Relaxed surfaces of In2HfTiAg2S8 (P2221)

Miller indices refer to the conventional cell with roughly a = 7.6 Å, b = 7.6 Å, c = 10.5 Å. A slab's termination, or an adsorbate's site, needn't be the most stable one. Unless it was free, the lattice is the bulk crystal's, which may come from another functional.

A (110) slab (8 Ag, 4 Hf, 8 In, 32 S and 4 Ti atoms), relaxed in r2SCAN+rVV10 with the first 26 atoms held:
56
Lattice="10.438 0 0 0 10.7502 0 0 0 25.4885" pbc="T T F"
S 7.886 1.54 11.324
S 10.255 3.971 11.337
Ti 7.829 4.072 11.262
Hf 5.219 6.518 11.298
S 2.682 6.609 11.251
S 5.19 9.087 11.295
In 0 1.279 11.435
S 5.402 3.997 11.363
S 7.756 6.471 11.389
In 2.61 9.349 11.359
S 0.029 9.412 11.622
S 2.552 1.166 11.695
Ag 6.563 10.669 12.614
Ag 1.344 5.236 12.875
S 7.771 3.989 13.793
S 5.248 6.494 13.867
S 0.183 1.158 14.126
In 5.219 3.876 14.053
In 7.829 6.556 14.129
S 2.537 9.434 14.1
Ti 2.61 1.083 14.227
S 5.036 1.184 14.152
S 2.667 3.615 14.164
S 10.409 6.818 14.194
S 7.901 9.296 14.237
Hf 0 9.388 14.191
S 5.325 1.168 8.243
S 7.726 9.308 8.261
Ag 1.23 10.678 8.364
S 10.137 1.694 8.455
S 0.315 6.595 8.474
S 2.429 4.048 8.729
S 2.777 8.952 8.671
S 4.962 6.542 8.791
In 5.293 9.435 8.772
In 7.712 0.989 8.852
S 7.913 4.14 8.945
Hf 10.39 4.219 8.962
Ti 2.625 6.336 8.992
Ag 9.143 8.07 9.902
Ag 3.987 2.338 9.972
Ag 9.206 2.817 15.516
Ag 3.924 7.835 15.586
Hf 5.171 0.936 16.527
S 2.694 1.015 16.543
Ti 7.844 9.57 16.496
In 2.493 4.166 16.637
In 0.074 6.47 16.717
S 10.181 9.363 16.697
S 7.648 1.107 16.76
S 7.996 6.953 16.817
S 4.918 3.461 17.033
S 5.534 9.31 17.015
Ag 6.449 5.227 17.124
S 0.106 3.987 17.245
S 2.507 6.597 17.228

A (110) slab with CO added as an adsorbate (8 Ag, 1 C, 4 Hf, 8 In, 1 O, 32 S and 4 Ti atoms), relaxed in r2SCAN+rVV10 with the first 28 atoms held:
58
Lattice="10.438 0 0 0 10.7502 0 0 0 25.4885" pbc="T T F"
S 5.325 1.168 6.993
S 7.726 9.308 7.011
Ag 1.23 10.678 7.114
S 10.137 1.694 7.205
S 0.315 6.595 7.224
S 2.777 8.952 7.421
S 2.429 4.048 7.479
S 4.962 6.542 7.541
In 5.293 9.435 7.522
In 7.712 0.989 7.602
S 7.913 4.14 7.695
Hf 10.39 4.219 7.712
Ti 2.625 6.336 7.742
Ag 3.987 2.338 8.722
Ag 9.143 8.07 8.652
Ti 7.829 4.072 10.012
Hf 5.219 6.518 10.048
S 2.682 6.609 10.001
S 5.19 9.087 10.045
S 7.886 1.54 10.074
S 5.402 3.997 10.113
S 10.255 3.971 10.087
S 7.756 6.471 10.139
In 2.61 9.349 10.109
In 0 1.279 10.185
S 2.552 1.166 10.445
S 0.029 9.412 10.372
Ag 6.563 10.669 11.364
Ag 1.371 5.215 11.627
S 7.806 3.992 12.636
S 5.223 6.484 12.666
S 5.017 1.217 12.802
In 5.25 3.852 12.769
In 7.818 6.574 12.837
S 7.97 9.295 12.83
S 2.603 9.403 12.81
S 0.175 1.183 12.866
S 2.698 3.612 12.905
S 10.405 6.82 12.87
Hf 0.119 9.392 12.991
Ti 2.569 1.091 13.079
Ag 9.22 2.784 14.32
Ag 3.86 7.77 14.337
Ti 7.865 9.512 15.1
Hf 5.232 0.896 15.243
S 2.706 0.976 15.346
In 2.524 4.181 15.362
In 0.076 6.42 15.389
S 10.188 9.374 15.43
S 7.675 1.056 15.508
S 8.029 6.983 15.555
S 5.559 9.249 15.616
S 4.955 3.486 15.677
Ag 6.46 5.269 15.828
S 0.143 3.967 16.007
S 2.477 6.599 16.012
C 5.036 0.941 17.616
O 4.936 0.959 18.737

A (110) slab with CO added as an adsorbate (8 Ag, 1 C, 4 Hf, 8 In, 1 O, 32 S and 4 Ti atoms), relaxed in r2SCAN+rVV10 with the first 28 atoms held:
58
Lattice="10.438 0 0 0 10.7502 0 0 0 25.4885" pbc="T T F"
S 5.325 1.168 6.993
S 7.726 9.308 7.011
Ag 1.23 10.678 7.114
S 10.137 1.694 7.205
S 0.315 6.595 7.224
S 2.777 8.952 7.421
S 2.429 4.048 7.479
S 4.962 6.542 7.541
In 5.293 9.435 7.522
In 7.712 0.989 7.602
S 7.913 4.14 7.695
Hf 10.39 4.219 7.712
Ti 2.625 6.336 7.742
Ag 3.987 2.338 8.722
Ag 9.143 8.07 8.652
Ti 7.829 4.072 10.012
Hf 5.219 6.518 10.048
S 2.682 6.609 10.001
S 5.19 9.087 10.045
S 7.886 1.54 10.074
S 5.402 3.997 10.113
S 10.255 3.971 10.087
S 7.756 6.471 10.139
In 2.61 9.349 10.109
In 0 1.279 10.185
S 2.552 1.166 10.445
S 0.029 9.412 10.372
Ag 6.563 10.669 11.364
Ag 1.434 5.16 11.647
S 7.786 3.991 12.641
In 5.235 3.893 12.66
S 5.195 6.499 12.651
S 5.037 1.248 12.846
In 7.814 6.59 12.827
S 10.426 6.793 12.841
S 2.561 9.395 12.782
S 0.139 1.166 12.886
S 7.925 9.267 12.882
S 2.734 3.609 13.019
Hf 0.022 9.344 13.02
Ti 2.498 1.047 13.074
Ag 9.216 2.811 14.341
Ag 3.819 7.794 14.326
Hf 5.156 0.987 15.225
Ti 7.768 9.552 15.241
S 2.681 0.87 15.325
In 0.06 6.438 15.372
S 7.93 6.826 15.45
S 7.656 1.067 15.527
In 2.557 4.187 15.491
S 10.2 9.276 15.459
S 5.467 9.322 15.643
Ag 6.409 5.037 15.794
S 0.143 3.983 16.027
S 2.473 6.617 16.024
S 4.835 3.32 16.189
C 7.941 9.182 17.41
O 8.03 8.98 18.515

A (110) slab with CO added as an adsorbate (8 Ag, 1 C, 4 Hf, 8 In, 1 O, 32 S and 4 Ti atoms), relaxed in r2SCAN+rVV10 with the first 28 atoms held:
58
Lattice="10.438 0 0 0 10.7502 0 0 0 25.4885" pbc="T T F"
S 5.325 1.168 6.993
S 7.726 9.308 7.011
Ag 1.23 10.678 7.114
S 10.137 1.694 7.205
S 0.315 6.595 7.224
S 2.777 8.952 7.421
S 2.429 4.048 7.479
S 4.962 6.542 7.541
In 5.293 9.435 7.522
In 7.712 0.989 7.602
S 7.913 4.14 7.695
Hf 10.39 4.219 7.712
Ti 2.625 6.336 7.742
Ag 3.987 2.338 8.722
Ag 9.143 8.07 8.652
Ti 7.829 4.072 10.012
Hf 5.219 6.518 10.048
S 2.682 6.609 10.001
S 5.19 9.087 10.045
S 7.886 1.54 10.074
S 5.402 3.997 10.113
S 10.255 3.971 10.087
S 7.756 6.471 10.139
In 2.61 9.349 10.109
In 0 1.279 10.185
S 2.552 1.166 10.445
S 0.029 9.412 10.372
Ag 6.563 10.669 11.364
Ag 1.361 5.229 11.619
S 7.806 3.994 12.615
S 5.188 6.512 12.656
S 5.015 1.219 12.775
In 5.258 3.905 12.802
In 7.781 6.562 12.847
S 7.969 9.307 12.828
S 2.599 9.42 12.834
S 0.155 1.167 12.884
S 2.692 3.604 12.854
S 10.386 6.817 12.855
Hf 0.115 9.364 12.994
Ti 2.515 1.108 13.07
Ag 9.237 2.822 14.307
Ag 3.943 7.845 14.407
Hf 5.267 1.053 15.141
Ti 7.841 9.532 15.093
S 2.769 1.064 15.347
In 2.525 4.162 15.31
In 0.021 6.464 15.378
S 10.176 9.31 15.45
S 7.717 1.079 15.465
S 7.894 6.943 15.454
S 5.047 3.64 15.553
S 5.535 9.406 15.671
S 0.144 4.009 15.997
S 2.473 6.591 15.957
Ag 5.835 5.891 16.338
C 4.934 6.792 18.033
O 4.536 7.363 18.92

A (110) slab (8 Ag, 4 Hf, 8 In, 32 S and 4 Ti atoms), relaxed in r2SCAN+rVV10 with the first 28 atoms held:
56
Lattice="10.438 0 0 0 10.7502 0 0 0 25.4885" pbc="T T F"
S 5.325 1.168 6.993
S 7.726 9.308 7.011
Ag 1.23 10.678 7.114
S 10.137 1.694 7.205
S 0.315 6.595 7.224
S 2.777 8.952 7.421
S 2.429 4.048 7.479
S 4.962 6.542 7.541
In 5.293 9.435 7.522
In 7.712 0.989 7.602
S 7.913 4.14 7.695
Hf 10.39 4.219 7.712
Ti 2.625 6.336 7.742
Ag 3.987 2.338 8.722
Ag 9.143 8.07 8.652
Ti 7.829 4.072 10.012
Hf 5.219 6.518 10.048
S 2.682 6.609 10.001
S 5.19 9.087 10.045
S 7.886 1.54 10.074
S 5.402 3.997 10.113
S 10.255 3.971 10.087
S 7.756 6.471 10.139
In 2.61 9.349 10.109
In 0 1.279 10.185
S 2.552 1.166 10.445
S 0.029 9.412 10.372
Ag 6.563 10.669 11.364
Ag 1.434 5.153 11.65
S 7.799 3.981 12.636
In 5.247 3.878 12.666
S 5.202 6.492 12.655
In 7.81 6.567 12.841
S 10.418 6.787 12.842
S 7.954 9.277 12.831
S 2.599 9.387 12.793
S 0.162 1.154 12.877
S 5.042 1.238 12.85
S 2.743 3.608 13.023
Hf 0.098 9.335 13.011
Ti 2.526 1.058 13.093
Ag 9.232 2.786 14.33
Ag 3.879 7.801 14.37
Ti 7.796 9.494 15.112
Hf 5.204 0.953 15.237
S 2.701 0.864 15.327
S 7.675 1.029 15.439
In 0.045 6.389 15.373
S 10.132 9.274 15.448
In 2.567 4.168 15.503
S 7.931 6.845 15.466
S 5.523 9.295 15.691
Ag 6.404 5.051 15.785
S 0.149 3.949 16.03
S 2.459 6.605 16.003
S 4.854 3.307 16.166

A (110) slab (8 Ag, 4 Hf, 8 In, 32 S and 4 Ti atoms), relaxed in HSE06+D4 with the first 28 atoms held:
56
Lattice="10.438 0 0 0 10.7502 0 0 0 25.4885" pbc="T T F"
S 5.325 1.168 6.993
S 7.726 9.308 7.011
Ag 1.23 10.678 7.114
S 10.137 1.694 7.205
S 0.315 6.595 7.224
S 2.777 8.952 7.421
S 2.429 4.048 7.479
S 4.962 6.542 7.541
In 5.293 9.435 7.522
In 7.712 0.989 7.602
S 7.913 4.14 7.695
Hf 10.39 4.219 7.712
Ti 2.625 6.336 7.742
Ag 3.987 2.338 8.722
Ag 9.143 8.07 8.652
Ti 7.829 4.072 10.012
Hf 5.219 6.518 10.048
S 2.682 6.609 10.001
S 5.19 9.087 10.045
S 7.886 1.54 10.074
S 5.402 3.997 10.113
S 10.255 3.971 10.087
S 7.756 6.471 10.139
In 2.61 9.349 10.109
In 0 1.279 10.185
S 2.552 1.166 10.445
S 0.029 9.412 10.372
Ag 6.563 10.669 11.364
Ag 1.42 5.164 11.646
In 5.246 3.881 12.647
S 7.786 3.994 12.597
S 5.217 6.476 12.648
S 0.183 1.159 12.837
S 5.023 1.25 12.803
In 7.81 6.569 12.811
S 10.402 6.799 12.819
S 7.971 9.266 12.798
S 2.605 9.408 12.758
S 2.75 3.602 12.978
Hf 0.11 9.349 12.983
Ti 2.541 1.072 13.054
Ag 9.257 2.797 14.263
Ag 3.873 7.818 14.328
Ti 7.819 9.514 15.059
Hf 5.211 0.95 15.182
S 2.706 0.862 15.269
In 0.042 6.372 15.32
S 7.673 1.036 15.369
In 2.573 4.196 15.434
S 7.967 6.885 15.432
S 10.126 9.325 15.404
S 5.558 9.305 15.64
Ag 6.426 5.115 15.832
S 2.437 6.615 15.948
S 4.865 3.337 16.039
S 0.172 3.955 15.97

A (110) slab with CO added as an adsorbate (8 Ag, 1 C, 4 Hf, 8 In, 1 O, 32 S and 4 Ti atoms), relaxed in HSE06+D4 with the first 28 atoms held:
58
Lattice="10.438 0 0 0 10.7502 0 0 0 25.4885" pbc="T T F"
S 5.325 1.168 6.993
S 7.726 9.308 7.011
Ag 1.23 10.678 7.114
S 10.137 1.694 7.205
S 0.315 6.595 7.224
S 2.777 8.952 7.421
S 2.429 4.048 7.479
S 4.962 6.542 7.541
In 5.293 9.435 7.522
In 7.712 0.989 7.602
S 7.913 4.14 7.695
Hf 10.39 4.219 7.712
Ti 2.625 6.336 7.742
Ag 3.987 2.338 8.722
Ag 9.143 8.07 8.652
Ti 7.829 4.072 10.012
Hf 5.219 6.518 10.048
S 2.682 6.609 10.001
S 5.19 9.087 10.045
S 7.886 1.54 10.074
S 5.402 3.997 10.113
S 10.255 3.971 10.087
S 7.756 6.471 10.139
In 2.61 9.349 10.109
In 0 1.279 10.185
S 2.552 1.166 10.445
S 0.029 9.412 10.372
Ag 6.563 10.669 11.364
Ag 1.362 5.219 11.621
S 7.8 4.005 12.597
In 5.255 3.861 12.742
S 5.238 6.475 12.656
S 0.191 1.182 12.831
S 5 1.234 12.753
In 7.819 6.574 12.802
S 10.391 6.827 12.848
S 7.983 9.283 12.802
S 2.609 9.427 12.774
S 2.711 3.607 12.864
Ti 2.572 1.109 13.037
Hf 0.127 9.394 12.971
Ag 9.232 2.78 14.256
Ag 3.851 7.796 14.291
Ti 7.873 9.514 15.056
Hf 5.232 0.885 15.176
S 2.713 0.968 15.285
In 2.535 4.194 15.3
In 0.065 6.381 15.337
S 7.668 1.047 15.437
S 10.167 9.407 15.398
S 8.046 6.988 15.505
S 4.961 3.495 15.584
S 5.583 9.254 15.584
Ag 6.476 5.273 15.848
S 0.169 3.953 15.947
S 2.453 6.596 15.944
C 5.099 1.017 17.575
O 5.055 1.088 18.69

A (110) slab with CO added as an adsorbate (8 Ag, 1 C, 4 Hf, 8 In, 1 O, 32 S and 4 Ti atoms), relaxed in HSE06+D4 with the first 28 atoms held:
58
Lattice="10.438 0 0 0 10.7502 0 0 0 25.4885" pbc="T T F"
S 5.325 1.168 6.993
S 7.726 9.308 7.011
Ag 1.23 10.678 7.114
S 10.137 1.694 7.205
S 0.315 6.595 7.224
S 2.777 8.952 7.421
S 2.429 4.048 7.479
S 4.962 6.542 7.541
In 5.293 9.435 7.522
In 7.712 0.989 7.602
S 7.913 4.14 7.695
Hf 10.39 4.219 7.712
Ti 2.625 6.336 7.742
Ag 3.987 2.338 8.722
Ag 9.143 8.07 8.652
Ti 7.829 4.072 10.012
Hf 5.219 6.518 10.048
S 2.682 6.609 10.001
S 5.19 9.087 10.045
S 7.886 1.54 10.074
S 5.402 3.997 10.113
S 10.255 3.971 10.087
S 7.756 6.471 10.139
In 2.61 9.349 10.109
In 0 1.279 10.185
S 2.552 1.166 10.445
S 0.029 9.412 10.372
Ag 6.563 10.669 11.364
Ag 1.426 5.162 11.641
In 5.235 3.897 12.639
S 7.777 4.006 12.605
S 5.211 6.485 12.641
S 2.572 9.415 12.747
S 0.164 1.166 12.848
S 5.022 1.263 12.801
In 7.819 6.596 12.793
S 10.418 6.801 12.819
S 7.944 9.257 12.848
Ti 2.515 1.059 13.036
S 2.746 3.603 12.983
Hf 0.042 9.348 12.998
Ag 9.244 2.817 14.275
Ag 3.816 7.802 14.283
Hf 5.166 0.986 15.171
Ti 7.787 9.566 15.181
S 2.689 0.868 15.264
In 0.057 6.422 15.323
In 2.558 4.2 15.436
S 7.957 6.861 15.404
S 10.191 9.314 15.421
S 7.659 1.062 15.467
S 5.499 9.333 15.584
Ag 6.432 5.085 15.798
S 0.158 3.99 15.974
S 2.454 6.617 15.966
S 4.847 3.344 16.069
C 7.947 9.188 17.351
O 8.031 8.996 18.452
